Relaxed crystal structures

V3B2 (P4/mbm), relaxed in LDA:
{"group": "P4/mbm", "cell": {"a": 5.633, "c": 2.957}, "sites": [["V", "2a", 0, 0, 0], ["V", "4h", 0.1788, 0.6788, 0.5], ["B", "4g", 0.3892, 0.8892, 0]]}
